Relaxed point defects in PrSrInS4 (Pnma)

Each is one defect in a periodic cell, named by the atoms that it adds and removes. Nearby atoms may have rearranged, and its site needn't be the most stable one. Unless it was free, the lattice is the bulk crystal's, which may come from another functional.

In in place of one S atom (In13Pr12S47Sr12, charge -1), relaxed in r2SCAN+rVV10:
84
Lattice="11.6101 0 0 0 11.8966 0 0 0 14.5097" pbc="T T T"
S 1.487 3.008 0.186
S 1.539 6.971 0.231
S 1.495 10.903 0.199
S 4.802 3.011 1.285
S 4.815 10.905 1.29
Sr 6.978 1.015 1.386
S 4.814 6.962 1.384
Sr 6.967 8.925 1.545
In 10.83 3 1.574
Sr 6.955 4.982 1.551
In 10.896 6.97 1.573
In 10.831 10.92 1.577
Pr 2.796 1.026 1.986
Pr 2.924 4.956 2.156
Pr 2.942 8.977 2.164
S 8.685 6.95 2.833
S 8.569 2.95 2.902
S 0.067 4.977 2.948
S 8.565 10.96 2.902
S 11.591 1.012 2.965
S 0.082 8.962 2.974
S 2.767 2.965 4.127
In 5.145 0.861 4.162
S 2.858 11.018 4.163
S 2.917 6.967 4.329
S 6.102 5.016 4.361
S 6.133 8.804 4.367
Pr 9.021 1.005 5.036
Pr 8.913 4.97 5.006
Pr 8.948 8.939 4.998
Sr 1.335 4.963 5.72
In 5.167 6.911 5.684
Sr 1.358 8.974 5.726
Sr 1.396 1.031 5.774
S 10.81 2.989 5.832
S 10.836 10.947 5.836
In 5.203 3.087 5.86
S 10.769 6.959 5.867
In 5.368 10.685 5.96
S 7.678 2.883 7.104
S 7.504 6.893 7.131
S 7.751 10.828 7.138
S 4.231 5.013 7.514
S 4.26 8.837 7.518
S 4.058 0.975 7.856
S 0.902 0.99 8.636
S 0.964 4.959 8.596
S 0.979 8.911 8.593
Sr 10.366 2.974 8.705
Sr 10.404 6.935 8.726
Sr 10.389 10.887 8.717
In 6.503 1.005 8.844
In 6.553 4.997 8.858
In 6.573 8.85 8.896
Pr 2.751 2.946 9.547
Pr 2.781 6.932 9.519
Pr 2.752 10.929 9.557
S 8.76 0.979 10.144
S 5.693 3.027 10.21
S 8.781 4.972 10.156
S 8.795 8.889 10.174
S 5.7 10.858 10.198
S 5.656 6.924 10.269
S 11.44 2.974 11.516
S 11.446 10.898 11.533
S 11.441 6.941 11.555
S 2.904 0.99 11.715
S 2.907 4.976 11.686
S 2.907 8.899 11.687
Pr 8.57 2.978 12.241
Pr 8.575 10.897 12.25
Pr 8.592 6.932 12.308
In 0.616 0.995 12.905
In 0.637 4.949 12.915
In 0.647 8.923 12.934
Sr 4.606 2.999 12.959
Sr 4.588 6.94 13.04
Sr 4.61 10.88 12.957
S 6.717 0.988 13.071
S 6.755 4.96 13.18
S 6.756 8.913 13.173
S 9.932 0.993 14.251
S 9.979 4.936 14.251
S 9.978 8.944 14.276

In in place of one S atom (In13Pr12S47Sr12, charge -3), loosely relaxed in r2SCAN+rVV10:
84
Lattice="11.6101 0 0 0 11.8966 0 0 0 14.5097" pbc="T T T"
S 1.55 2.971 0.224
S 1.547 6.935 0.236
S 1.551 10.908 0.223
S 4.826 2.957 1.322
S 4.812 6.938 1.322
S 4.826 10.92 1.321
Sr 7.022 0.989 1.455
In 10.924 3.022 1.565
Sr 6.933 4.957 1.578
In 10.904 6.941 1.583
Sr 6.933 8.919 1.578
In 10.926 10.863 1.566
Pr 2.916 0.991 2.138
Pr 2.955 4.948 2.182
Pr 2.96 8.93 2.188
S 8.69 3 2.781
S 8.654 6.94 2.817
S 8.691 10.874 2.782
S 0.052 0.992 2.928
S 0.126 4.986 2.969
S 0.136 8.897 2.965
S 6.267 0.989 4.224
S 2.804 2.965 4.177
S 2.807 10.917 4.181
S 2.876 6.935 4.315
S 5.957 4.951 4.379
S 5.957 8.932 4.376
Pr 8.981 0.988 4.886
Pr 8.89 4.955 5.015
Pr 8.888 8.921 5.019
Sr 1.284 0.993 5.704
In 5.172 2.887 5.663
In 5.167 10.991 5.665
S 10.782 2.971 5.801
Sr 1.345 4.941 5.786
In 5.082 6.942 5.77
Sr 1.348 8.936 5.785
S 10.786 10.903 5.801
S 10.741 6.939 5.869
S 7.444 6.941 7.037
S 7.731 3.335 7.071
S 7.733 10.552 7.07
In 4.277 0.991 7.512
S 4.054 5.137 7.566
S 4.056 8.73 7.555
S 0.84 0.994 8.582
S 0.854 4.979 8.641
S 0.855 8.903 8.641
Sr 10.297 3.005 8.671
Sr 10.27 6.941 8.716
Sr 10.298 10.877 8.67
In 6.462 4.94 8.767
In 6.465 8.935 8.764
In 6.594 0.993 8.934
Pr 2.747 6.942 9.488
Pr 2.651 2.982 9.584
Pr 2.647 10.903 9.583
S 8.801 0.989 10.205
S 8.728 4.958 10.207
S 5.698 6.94 10.202
S 8.727 8.925 10.206
S 5.548 10.778 10.243
S 5.562 3.098 10.255
S 11.483 2.98 11.507
S 11.413 6.938 11.534
S 11.486 10.902 11.506
S 2.901 0.993 11.729
S 2.899 4.977 11.716
S 2.896 8.904 11.719
Pr 8.615 2.993 12.285
Pr 8.573 6.943 12.277
Pr 8.624 10.89 12.293
In 0.642 0.991 12.921
In 0.649 4.975 12.913
In 0.65 8.902 12.912
Sr 4.615 2.989 12.976
Sr 4.641 6.942 12.959
Sr 4.617 10.894 12.973
S 6.753 0.991 13.098
S 6.772 4.955 13.222
S 6.775 8.931 13.223
S 9.987 0.99 14.212
S 10.02 4.943 14.247
S 10.023 8.933 14.247

In in place of one S atom (In13Pr12S47Sr12, charge +2, atomic moments summing to 0.6 μB), relaxed in r2SCAN+rVV10:
84
Lattice="11.6101 0 0 0 11.8966 0 0 0 14.5097" pbc="T T T"
S 1.582 2.965 0.218
S 1.55 10.87 0.214
S 1.589 6.924 0.258
Sr 7.195 0.921 1.243
S 4.898 2.887 1.41
S 4.847 6.91 1.402
S 4.854 10.974 1.362
Sr 7.023 4.976 1.524
Sr 6.986 8.913 1.52
In 10.881 2.967 1.554
In 10.944 6.941 1.602
In 10.88 10.85 1.566
Pr 2.768 0.939 2.001
Pr 2.962 4.939 2.197
Pr 3.037 8.923 2.23
S 8.586 2.932 2.865
S 8.692 6.959 2.855
S 8.625 10.902 2.874
S 0.018 0.958 2.98
S 0.099 4.918 2.977
S 0.176 8.931 2.972
In 5.376 1.678 3.875
S 2.936 2.868 4.233
S 5.962 8.972 4.322
S 6.044 4.995 4.378
S 2.894 6.923 4.363
S 2.978 10.961 4.366
Pr 8.993 0.989 4.955
Pr 8.923 4.951 4.983
Pr 8.844 8.922 5.017
In 5.141 6.987 5.658
Sr 1.301 0.976 5.762
S 10.769 2.952 5.848
Sr 1.304 4.93 5.753
Sr 1.271 8.917 5.76
S 10.705 6.934 5.879
In 5.017 10.741 5.907
S 10.707 10.884 5.893
In 5.235 3.261 6.165
S 7.366 11.179 6.792
S 7.618 3.117 7.112
S 7.386 7.049 7.103
S 4.213 0.984 7.473
S 4.174 5.064 7.549
S 4.176 8.897 7.518
S 0.947 0.973 8.62
S 0.93 4.938 8.617
S 0.937 8.908 8.63
Sr 10.377 2.967 8.723
Sr 10.377 6.931 8.736
In 6.525 0.949 8.837
Sr 10.405 10.89 8.755
In 6.56 4.976 8.932
In 6.455 8.776 8.94
Pr 2.743 10.888 9.545
Pr 2.72 2.957 9.56
Pr 2.691 6.914 9.599
S 8.754 0.971 10.097
S 5.611 2.951 10.142
S 8.732 8.902 10.114
S 5.647 10.847 10.142
S 8.779 4.966 10.174
S 5.577 6.871 10.28
S 11.476 2.959 11.535
S 11.472 6.928 11.548
S 11.462 10.881 11.547
S 2.947 0.97 11.682
S 2.918 4.928 11.711
S 2.92 8.905 11.698
Pr 8.603 10.873 12.235
Pr 8.622 2.963 12.257
Pr 8.615 6.929 12.317
In 0.671 0.972 12.889
In 0.661 4.947 12.94
In 0.666 8.896 12.945
S 6.744 0.969 12.987
Sr 4.624 2.955 12.996
Sr 4.616 10.87 12.989
Sr 4.587 6.919 13.055
S 6.771 4.926 13.166
S 6.768 8.908 13.158
S 9.988 0.991 14.268
S 10.019 4.923 14.286
S 10.014 8.916 14.285

In in place of one S atom (In13Pr12S47Sr12, charge -2, atomic moments summing to 0.6 μB), loosely relaxed in r2SCAN+rVV10:
84
Lattice="11.6101 0 0 0 11.8966 0 0 0 14.5097" pbc="T T T"
S 1.554 2.98 0.241
S 1.545 6.936 0.243
S 1.553 10.9 0.24
S 4.82 2.961 1.308
S 4.821 6.939 1.33
S 4.82 10.92 1.304
Sr 6.981 0.992 1.493
Sr 6.95 4.955 1.55
In 10.928 3.011 1.575
In 10.916 6.94 1.601
Sr 6.948 8.925 1.551
In 10.929 10.872 1.577
Pr 2.932 0.991 2.159
Pr 2.97 4.948 2.201
Pr 2.971 8.933 2.199
S 8.684 2.99 2.789
S 8.658 6.941 2.809
S 8.682 10.889 2.789
S 0.07 0.993 2.946
S 0.13 4.975 2.98
S 0.135 8.905 2.978
S 2.849 2.964 4.237
S 2.842 10.917 4.228
S 6.205 0.994 4.315
S 2.874 6.939 4.315
S 5.969 4.963 4.357
S 5.97 8.918 4.356
Pr 8.974 0.989 4.894
Pr 8.9 4.962 5
Pr 8.897 8.918 5.004
Sr 1.276 0.992 5.708
In 5.19 2.968 5.704
In 5.179 10.911 5.7
S 10.772 2.97 5.808
Sr 1.335 4.948 5.785
In 5.078 6.94 5.76
Sr 1.337 8.932 5.786
S 10.776 10.907 5.808
S 10.731 6.94 5.874
S 7.424 6.941 7.046
S 7.711 3.333 7.059
S 7.72 10.552 7.062
In 4.33 0.976 7.546
S 4.053 5.123 7.523
S 4.05 8.731 7.518
S 0.841 0.995 8.578
S 0.835 4.997 8.637
S 0.833 8.881 8.639
Sr 10.297 3.013 8.674
Sr 10.235 6.941 8.72
Sr 10.297 10.867 8.673
In 6.765 1.001 8.805
In 6.444 4.945 8.781
In 6.443 8.938 8.773
Pr 2.74 6.939 9.479
Pr 2.592 3.003 9.606
Pr 2.576 10.878 9.612
S 5.466 2.999 10.109
S 5.444 10.888 10.088
S 8.84 0.989 10.224
S 8.697 4.935 10.208
S 5.666 6.943 10.201
S 8.696 8.947 10.208
S 11.504 2.983 11.508
S 11.41 6.938 11.54
S 11.51 10.898 11.509
S 2.894 0.993 11.727
S 2.906 4.984 11.713
S 2.898 8.893 11.717
Pr 8.663 2.991 12.327
Pr 8.574 6.943 12.273
Pr 8.671 10.888 12.33
In 0.662 0.992 12.944
Sr 4.64 2.978 12.94
In 0.656 4.979 12.926
In 0.655 8.895 12.929
Sr 4.64 10.902 12.934
Sr 4.632 6.941 12.974
S 6.788 0.989 13.106
S 6.77 4.941 13.183
S 6.77 8.945 13.183
S 10.018 0.988 14.229
S 10.015 4.944 14.257
S 10.014 8.934 14.256

In in place of one Sr atom (In13Pr12S48Sr11, charge +1), relaxed in r2SCAN+rVV10:
84
Lattice="11.6101 0 0 0 11.8966 0 0 0 14.5097" pbc="T T T"
S 1.574 2.967 0.24
S 1.571 10.91 0.236
S 1.595 6.936 0.283
S 4.801 2.975 1.394
S 4.799 6.937 1.394
S 4.8 10.906 1.393
Sr 6.989 0.992 1.505
In 10.891 3 1.544
Sr 6.972 4.956 1.527
Sr 6.971 8.923 1.526
In 10.889 10.878 1.547
In 10.918 6.937 1.576
Pr 2.982 0.992 2.248
Pr 2.968 4.952 2.268
Pr 2.971 8.924 2.268
S 8.663 2.973 2.854
S 8.647 6.939 2.864
S 8.659 10.908 2.855
S 0.143 0.991 2.964
S 0.116 4.945 2.979
S 0.117 8.929 2.978
S 5.951 0.991 4.318
S 5.905 4.918 4.325
S 5.905 8.96 4.324
S 2.852 6.939 4.424
S 2.778 11.071 4.549
S 2.776 2.805 4.554
Pr 8.774 0.991 5.014
Pr 8.837 4.948 4.997
Pr 8.837 8.926 4.995
In 0.984 0.992 5.496
In 5.132 2.942 5.748
In 5.121 6.94 5.68
In 5.131 10.937 5.743
S 10.726 2.879 5.84
Sr 1.223 4.93 5.785
Sr 1.225 8.948 5.785
S 10.726 10.997 5.84
S 10.659 6.938 5.903
S 7.498 3.022 7.003
S 7.398 6.942 6.998
S 7.493 10.862 7.004
S 4.398 0.991 7.55
S 4.225 4.943 7.502
S 4.222 8.929 7.505
S 1.106 0.992 8.13
S 0.966 4.95 8.639
S 0.965 8.929 8.638
Sr 10.424 2.964 8.724
Sr 10.423 10.914 8.723
In 6.526 4.964 8.828
Sr 10.416 6.938 8.776
In 6.525 8.907 8.827
In 6.564 0.992 8.893
Pr 2.859 2.981 9.417
Pr 2.857 10.9 9.415
Pr 2.8 6.939 9.5
S 8.792 0.989 10.117
S 8.767 4.949 10.116
S 8.768 8.927 10.114
S 5.693 2.997 10.226
S 5.667 6.935 10.207
S 5.693 10.881 10.22
S 11.441 2.946 11.534
S 11.444 10.94 11.534
S 2.9 0.989 11.555
S 2.928 4.941 11.638
S 11.457 6.94 11.577
S 2.926 8.936 11.637
Pr 8.58 2.983 12.272
Pr 8.581 6.941 12.271
Pr 8.58 10.893 12.272
In 0.674 0.996 12.938
In 0.68 4.938 12.911
In 0.678 8.945 12.912
Sr 4.567 2.962 13.001
Sr 4.571 6.939 13.013
Sr 4.569 10.915 12.999
S 6.745 0.99 13.142
S 6.743 4.956 13.167
S 6.743 8.92 13.168
S 10.013 0.991 14.314
S 10.021 4.955 14.27
S 10.018 8.933 14.267

In in place of one Pr atom (In13Pr11S48Sr12, charge -2), relaxed in r2SCAN+rVV10:
84
Lattice="11.6101 0 0 0 11.8966 0 0 0 14.5097" pbc="T T T"
S 1.488 3.098 0.129
S 1.483 10.785 0.126
S 1.593 6.938 0.258
S 4.881 3.094 1.333
S 4.88 10.787 1.332
S 4.824 6.939 1.389
Sr 7.026 4.995 1.461
Sr 7.022 8.886 1.467
Sr 6.84 0.993 1.571
In 10.893 2.973 1.569
In 10.929 6.939 1.56
In 10.897 10.907 1.573
In 2.905 0.995 2.158
Pr 3.013 4.901 2.243
Pr 3.013 8.979 2.243
S 8.623 3.008 2.821
S 8.625 10.875 2.818
S 8.696 6.94 2.871
S 0.126 4.95 2.964
S 0.13 8.927 2.965
S 11.461 0.993 3.056
S 6.034 4.986 4.333
S 6.036 8.899 4.336
S 6.083 0.994 4.401
S 2.907 6.941 4.395
S 2.946 3.055 4.489
S 2.945 10.827 4.488
Pr 8.948 0.992 4.903
Pr 8.864 4.949 4.996
Pr 8.866 8.928 4.993
Sr 1.303 0.991 5.642
In 5.17 2.995 5.672
In 5.149 6.943 5.69
In 5.169 10.894 5.671
Sr 1.245 4.975 5.761
Sr 1.247 8.904 5.765
S 10.71 2.986 5.883
S 10.677 6.94 5.913
S 10.71 10.892 5.882
S 7.438 3.012 7.057
S 7.438 6.944 7.055
S 7.437 10.882 7.057
S 4.243 0.988 7.522
S 4.23 4.983 7.533
S 4.231 8.894 7.535
S 0.979 0.993 8.545
S 0.962 4.961 8.627
S 0.962 8.917 8.629
Sr 10.395 2.966 8.739
Sr 10.397 10.915 8.738
In 6.508 0.992 8.826
In 6.52 4.952 8.835
Sr 10.408 6.939 8.784
In 6.52 8.923 8.835
Pr 2.816 2.971 9.462
Pr 2.827 6.939 9.489
Pr 2.814 10.909 9.462
S 8.738 0.99 10.118
S 8.762 4.95 10.127
S 8.763 8.929 10.126
S 5.662 2.971 10.226
S 5.691 6.936 10.229
S 5.663 10.909 10.224
S 11.403 2.973 11.521
S 11.403 10.911 11.524
S 2.898 0.99 11.63
S 2.924 4.95 11.618
S 11.442 6.938 11.603
S 2.922 8.929 11.619
Pr 8.567 2.973 12.281
Pr 8.553 6.941 12.275
Pr 8.565 10.905 12.282
In 0.643 0.994 12.918
Sr 4.549 2.967 13.024
In 0.652 4.928 12.954
Sr 4.535 6.94 13.027
In 0.648 8.95 12.952
Sr 4.55 10.913 13.024
S 6.707 4.961 13.1
S 6.709 8.916 13.106
S 6.734 0.991 13.176
S 9.992 0.997 14.243
S 9.913 4.99 14.279
S 9.915 8.894 14.275

In in place of one Pr atom (In13Pr11S48Sr12, charge -1, atomic moments summing to 0.7 μB), relaxed in r2SCAN+rVV10:
84
Lattice="11.6101 0 0 0 11.8966 0 0 0 14.5097" pbc="T T T"
S 1.522 3.104 0.101
S 1.519 10.776 0.097
S 1.586 6.938 0.263
S 4.819 2.991 1.388
S 4.817 6.94 1.379
S 4.818 10.891 1.389
Sr 6.923 0.993 1.549
In 10.938 2.969 1.54
Sr 7.001 4.955 1.5
In 10.908 6.94 1.541
Sr 6.998 8.928 1.503
In 10.936 10.908 1.54
Pr 2.969 4.921 2.204
Pr 2.969 8.959 2.204
In 3.118 0.995 2.458
S 8.688 2.964 2.832
S 8.687 10.919 2.834
S 0.199 0.989 2.896
S 8.674 6.941 2.852
S 0.116 4.953 2.96
S 0.119 8.925 2.96
S 6.031 4.965 4.337
S 6.034 8.92 4.338
S 6.05 0.993 4.381
S 2.939 2.996 4.44
S 2.904 6.941 4.376
S 2.94 10.886 4.44
Pr 8.887 0.992 4.979
Pr 8.874 4.954 4.989
Pr 8.874 8.924 4.989
Sr 1.263 0.991 5.697
In 5.168 2.987 5.702
Sr 1.25 4.963 5.746
In 5.152 6.943 5.677
Sr 1.252 8.917 5.747
In 5.167 10.898 5.701
S 10.701 2.972 5.872
S 10.688 6.94 5.904
S 10.701 10.907 5.872
S 7.436 6.943 7.046
S 7.448 2.997 7.054
S 7.446 10.895 7.059
S 4.237 0.989 7.504
S 4.226 4.961 7.496
S 4.224 8.913 7.498
S 0.957 0.993 8.573
S 0.95 4.962 8.609
S 0.95 8.92 8.611
Sr 10.375 2.972 8.74
Sr 10.375 10.908 8.74
In 6.512 4.955 8.835
Sr 10.394 6.94 8.782
In 6.51 8.919 8.833
In 6.494 0.988 8.852
Pr 2.791 2.976 9.471
Pr 2.806 6.941 9.476
Pr 2.791 10.906 9.471
S 8.727 0.99 10.125
S 8.743 4.957 10.139
S 8.742 8.922 10.137
S 5.64 2.979 10.217
S 5.659 6.937 10.212
S 5.642 10.898 10.218
S 11.392 2.967 11.519
S 11.393 10.919 11.518
S 2.901 0.99 11.622
S 2.916 4.956 11.609
S 11.429 6.94 11.606
S 2.912 8.922 11.611
Pr 8.556 2.975 12.282
Pr 8.544 6.941 12.295
Pr 8.556 10.904 12.282
In 0.652 0.993 12.908
In 0.648 4.921 12.933
In 0.643 8.961 12.93
Sr 4.528 2.963 13.035
Sr 4.537 6.939 13.009
Sr 4.527 10.916 13.036
S 6.695 4.952 13.138
S 6.695 8.926 13.141
S 6.722 0.989 13.175
S 10.002 0.995 14.256
S 9.926 4.98 14.278
S 9.925 8.908 14.277

Pr in place of one Sr atom (In24Pr25S96Sr23, charge +1), relaxed in r2SCAN+rVV10:
168
Lattice="-11.6101 -11.8966 0 11.6101 -11.8966 0 -11.6101 0 14.5097" pbc="T T T"
S 1.605 -16.867 0.238
S 1.602 -12.89 0.221
S 1.601 -8.924 0.221
S 1.605 -4.947 0.237
S 1.603 -20.827 0.25
S -10.007 -12.884 0.251
S -6.753 -16.854 1.372
S 4.857 -16.851 1.372
S -6.76 -12.893 1.38
S 4.86 -12.886 1.365
S -6.76 -8.915 1.38
S 4.86 -8.922 1.366
Sr -4.58 -18.838 1.509
Sr -4.583 -14.872 1.511
Sr 7.03 -14.868 1.509
Sr -4.583 -10.904 1.512
Sr 7.031 -10.905 1.509
Sr -4.583 -6.937 1.511
In -0.675 -20.81 1.579
In -0.677 -16.853 1.575
In -0.68 -12.889 1.572
In -0.681 -8.923 1.572
In -0.678 -4.958 1.575
In -0.675 -1.002 1.579
Pr 3.012 -18.825 2.232
Pr -8.598 -14.881 2.231
Pr 3.016 -14.866 2.226
Pr -8.588 -10.905 2.204
Pr 3.022 -10.905 2.234
Pr 3.016 -6.944 2.225
S -2.912 -20.824 2.878
S -2.925 -16.853 2.873
S 0.162 -14.87 2.947
S -2.926 -12.888 2.869
S 0.164 -10.906 2.943
S -2.926 -8.921 2.87
S 0.162 -6.942 2.946
S -2.925 -4.957 2.874
S -2.912 -0.985 2.878
S 0.158 -18.834 2.969
S -11.423 -10.906 2.984
S 0.157 -2.978 2.969
S -5.612 -18.835 4.319
S -5.661 -14.856 4.315
S -5.662 -10.904 4.318
S 5.974 -10.904 4.313
S -5.662 -6.952 4.315
S -5.613 -2.973 4.32
S -8.716 -16.864 4.387
S 2.894 -16.842 4.387
S -8.762 -12.854 4.415
S 2.893 -12.888 4.389
S -8.762 -8.955 4.416
S 2.894 -8.921 4.389
Pr -2.757 -18.836 5.01
Pr -2.789 -14.869 5.025
Pr -14.411 -10.905 5.029
Pr -2.788 -10.905 5.023
Pr -2.79 -6.941 5.026
Pr -2.758 -2.974 5.01
In -6.469 -20.814 5.686
In -6.474 -16.856 5.686
Sr 1.227 -14.861 5.749
In -6.482 -12.884 5.707
In 5.14 -12.891 5.686
Pr -10.378 -10.905 5.74
Sr 1.227 -10.905 5.745
In -6.482 -8.924 5.708
Sr 1.227 -6.95 5.748
In -6.475 -4.952 5.686
Sr -10.359 -14.91 5.766
Sr -10.36 -6.9 5.766
S -0.942 -16.853 5.895
S -0.953 -12.888 5.896
S -12.474 -12.841 5.869
S -12.475 -8.97 5.869
S -0.952 -8.923 5.896
S -0.942 -4.958 5.895
S -4.146 -20.811 7.019
S -4.195 -16.84 7.028
S -15.756 -12.891 7.019
S -4.208 -12.867 7.041
S -4.208 -8.938 7.041
S -4.195 -4.965 7.028
S -7.386 -18.845 7.478
S -7.411 -14.867 7.483
S -7.479 -10.907 7.452
S 4.242 -10.907 7.477
S -7.411 -6.948 7.483
S -7.386 -2.97 7.478
S -10.684 -10.904 8.542
S -10.649 -18.841 8.623
S -10.669 -14.873 8.627
S 0.961 -14.864 8.623
S 0.971 -10.904 8.621
S -10.669 -6.935 8.627
Sr -12.855 -12.903 8.749
Sr -12.855 -8.907 8.748
In -5.114 -18.826 8.83
Sr -12.829 -16.867 8.768
Sr -1.22 -16.838 8.768
In -5.121 -14.871 8.829
Sr -1.211 -12.882 8.772
In -16.713 -10.906 8.831
In -5.12 -10.905 8.828
Sr -1.211 -8.928 8.772
In -5.12 -6.941 8.83
In -5.114 -2.986 8.83
Pr -8.808 -20.818 9.494
Pr -8.823 -16.857 9.497
Pr -8.834 -12.897 9.493
Pr 2.803 -12.888 9.493
Pr -8.835 -8.913 9.494
Pr -8.824 -4.952 9.497
S -14.488 -14.882 10.126
S -2.88 -14.861 10.128
S -14.477 -10.905 10.122
S -2.876 -10.905 10.132
S -14.488 -6.928 10.125
S -2.88 -6.948 10.128
S -5.95 -20.816 10.197
S -5.97 -16.848 10.2
S -17.56 -12.892 10.196
S -5.988 -12.882 10.181
S -5.988 -8.929 10.181
S -5.97 -4.963 10.2
S -11.763 -12.88 11.545
S -11.762 -8.927 11.545
S -11.766 -20.818 11.581
S -11.766 -16.852 11.57
S -8.682 -14.871 11.645
S -0.156 -12.886 11.581
S -8.693 -10.905 11.626
S -8.683 -6.939 11.646
S -11.766 -4.956 11.57
S -8.676 -22.802 11.653
S -8.68 -18.838 11.653
S -8.679 -2.972 11.652
Pr -14.623 -16.856 12.283
Pr -14.621 -12.888 12.278
Pr -3.006 -12.888 12.289
Pr -14.62 -8.922 12.277
Pr -3.006 -8.922 12.288
Pr -14.623 -4.954 12.283
In -10.919 -22.8 12.947
In -10.923 -18.83 12.945
In -10.927 -14.862 12.934
In -10.931 -10.904 12.939
In -10.928 -6.946 12.935
In -10.923 -2.978 12.944
Sr -7.02 -16.851 13.008
Sr -18.624 -12.889 13.007
Sr -7.023 -12.884 13
Sr -18.624 -8.921 13.007
Sr -7.024 -8.926 13.001
Sr -7.02 -4.959 13.008
S -16.458 -14.873 13.148
S -4.851 -14.865 13.144
S -16.458 -10.905 13.148
S -4.846 -10.905 13.146
S -16.459 -6.938 13.148
S -4.852 -6.945 13.144
S -13.204 -18.834 14.296
S -13.202 -14.865 14.281
S -13.208 -10.903 14.281
S -1.58 -10.903 14.324
S -13.203 -6.94 14.28
S -13.204 -2.973 14.296

Sr in place of one Pr atom (In24Pr23S96Sr25, charge -1), relaxed in r2SCAN+rVV10:
168
Lattice="-11.6101 -11.8966 0 11.6101 -11.8966 0 -11.6101 0 14.5097" pbc="T T T"
S 1.525 -20.767 0.173
S 1.589 -16.838 0.225
S -10.084 -12.946 0.173
S 1.593 -12.885 0.23
S 1.593 -8.929 0.229
S 1.59 -4.975 0.224
S -6.747 -12.954 1.343
S -6.747 -8.855 1.342
S -6.769 -16.859 1.374
S 4.842 -16.846 1.373
S 4.846 -12.887 1.363
S 4.846 -8.922 1.363
Sr -4.596 -18.825 1.497
Sr -4.586 -14.878 1.493
Sr 7.014 -14.881 1.497
Sr -4.668 -10.905 1.53
Sr 7.016 -10.905 1.499
Sr -4.585 -6.932 1.493
In -0.707 -20.816 1.572
In -0.687 -16.86 1.571
In -0.696 -12.885 1.566
In -0.695 -8.928 1.566
In -0.687 -4.954 1.57
In -0.706 -0.999 1.572
Pr -8.587 -14.851 2.25
Pr 3.005 -14.871 2.23
Sr -8.655 -10.905 2.225
Pr 3.008 -10.905 2.23
Pr -8.586 -6.958 2.25
Pr 3.005 -6.94 2.23
S -2.958 -20.802 2.858
S 0.152 -18.84 2.948
S -2.928 -16.853 2.867
S 0.147 -14.868 2.943
S -2.936 -12.883 2.858
S 0.155 -10.906 2.945
S -2.936 -8.928 2.859
S 0.148 -6.945 2.943
S -2.928 -4.957 2.867
S 0.152 -2.974 2.949
S -2.957 -1.009 2.858
S -11.604 -10.907 2.99
S -5.646 -18.836 4.312
S -5.631 -14.885 4.316
S -5.608 -10.903 4.35
S 5.981 -10.905 4.311
S -5.632 -6.923 4.316
S -5.646 -2.973 4.312
S -8.726 -16.868 4.391
S 2.883 -16.838 4.392
S -8.726 -12.945 4.449
S 2.882 -12.885 4.388
S -8.726 -8.866 4.449
S 2.882 -8.926 4.388
Pr -2.792 -18.836 5.018
Pr -2.789 -14.87 5.018
Pr -14.357 -10.906 4.979
Pr -2.781 -10.906 5.016
Pr -2.789 -6.941 5.018
Pr -2.791 -2.976 5.018
In -6.481 -20.822 5.682
In -6.487 -16.857 5.689
Sr 1.218 -14.864 5.747
In -6.492 -12.894 5.675
In 5.129 -12.884 5.682
Sr -10.368 -10.905 5.721
Sr 1.223 -10.905 5.747
In -6.493 -8.912 5.676
Sr 1.219 -6.947 5.747
In -6.488 -4.951 5.69
Sr -10.394 -14.898 5.76
Sr -10.395 -6.914 5.76
S -0.958 -16.845 5.892
S -12.554 -12.9 5.887
S -0.95 -12.886 5.882
S -12.554 -8.912 5.887
S -0.95 -8.925 5.882
S -0.957 -4.967 5.892
S -4.202 -20.819 7.027
S -4.203 -16.865 7.033
S -15.812 -12.883 7.027
S -4.208 -12.899 7.034
S -4.208 -8.906 7.035
S -4.203 -4.941 7.033
S -7.411 -18.847 7.485
S -7.407 -14.89 7.499
S -7.404 -10.907 7.506
S 4.199 -10.907 7.479
S -7.406 -6.924 7.499
S -7.412 -2.968 7.485
S -10.665 -18.834 8.619
S -10.668 -14.873 8.628
S 0.946 -14.871 8.62
S -10.656 -10.905 8.606
S 0.94 -10.905 8.618
S -10.668 -6.936 8.629
In -5.125 -18.841 8.824
Sr -12.839 -16.853 8.765
Sr -1.229 -16.853 8.765
In -5.129 -14.879 8.826
Sr -12.835 -12.882 8.76
Sr -1.235 -12.892 8.75
In -16.731 -10.906 8.817
In -5.128 -10.906 8.826
Sr -12.835 -8.928 8.759
Sr -1.235 -8.918 8.751
In -5.129 -6.932 8.827
In -5.125 -2.97 8.824
Pr -8.828 -20.82 9.487
Pr -8.822 -16.854 9.484
Pr -8.821 -12.894 9.481
Pr 2.782 -12.886 9.487
Pr -8.822 -8.916 9.481
Pr -8.822 -4.956 9.484
S -14.492 -14.865 10.12
S -2.889 -14.872 10.119
S -14.492 -10.905 10.126
S -2.888 -10.906 10.113
S -14.491 -6.946 10.12
S -2.889 -6.939 10.12
S -5.968 -20.825 10.197
S -5.967 -16.863 10.208
S -17.578 -12.883 10.197
S -5.969 -12.894 10.203
S -5.969 -8.918 10.203
S -5.967 -4.948 10.208
S -11.799 -20.822 11.541
S -0.188 -12.883 11.541
S -8.697 -22.802 11.647
S -8.697 -18.838 11.635
S -11.776 -16.857 11.571
S -8.691 -14.879 11.642
S -11.778 -12.886 11.565
S -8.701 -10.905 11.634
S -11.778 -8.922 11.564
S -8.691 -6.932 11.643
S -11.775 -4.952 11.569
S -8.697 -2.973 11.634
Pr -14.638 -16.857 12.272
Pr -14.63 -12.889 12.28
Pr -3.035 -12.888 12.273
Pr -14.63 -8.921 12.28
Pr -3.035 -8.923 12.273
Pr -14.637 -4.953 12.272
In -10.953 -22.801 12.929
In -10.95 -18.854 12.94
In -10.934 -14.872 12.941
In -10.939 -10.904 12.942
In -10.934 -6.937 12.942
In -10.95 -2.955 12.939
Sr -7.041 -16.864 13.01
Sr -18.642 -12.893 13.006
Sr -7.045 -12.89 13
Sr -18.642 -8.917 13.005
Sr -7.045 -8.921 13
Sr -7.041 -4.946 13.01
S -16.467 -14.876 13.129
S -4.878 -14.872 13.133
S -4.877 -10.906 13.138
S -16.467 -6.935 13.129
S -4.879 -6.939 13.133
S -16.47 -10.906 13.151
S -13.251 -18.812 14.276
S -13.22 -14.867 14.28
S -13.217 -10.903 14.277
S -1.634 -10.904 14.265
S -13.221 -6.941 14.28
S -13.251 -2.996 14.276
